Relaxed surfaces of ThNi2Si2 (I4/mmm)

Miller indices refer to the conventional cell with roughly a = 4.1 Å, c = 9.5 Å. A slab's termination, or an adsorbate's site, needn't be the most stable one. Unless it was free, the lattice is the bulk crystal's, which may come from another functional.

A (103) slab with N added as an adsorbate (NNi12Si12Th6), relaxed in RPBE with the first 16 atoms held:
31
Lattice="2.0546 7.8234 0 -8.2185 0 0 0 0 21.9465" pbc="T T F"
Ni -6.163 1.389 6.987
Ni -2.054 1.389 6.987
Si -4.109 6.891 6.981
Si 0.001 6.891 6.981
Th -6.163 4.665 7.29
Th -2.054 4.665 7.29
Si -4.109 2.308 7.415
Si 0 2.308 7.415
Ni -6.163 7.73 7.712
Ni -2.054 7.73 7.712
Ni -4.111 6.026 9.209
Ni -0.002 6.026 9.209
Si -4.108 3.709 9.48
Si 0.001 3.709 9.48
Th -6.164 1.348 9.723
Th -2.055 1.348 9.723
Si -6.163 6.784 10.007
Si -2.057 6.8 9.976
Ni -2.054 4.445 10.223
Ni -6.164 4.468 10.281
Ni 0.006 2.827 11.709
Ni -4.117 2.872 11.697
Si -4.119 0.512 11.942
Si 0.014 0.424 12.038
Th -3.99 5.892 12.34
Th -0.119 5.898 12.336
Ni -2.051 1.315 12.504
Ni -6.163 1.373 12.491
Si -2.051 3.582 12.481
Si -6.168 3.687 12.502
N -2.05 5.132 13.322
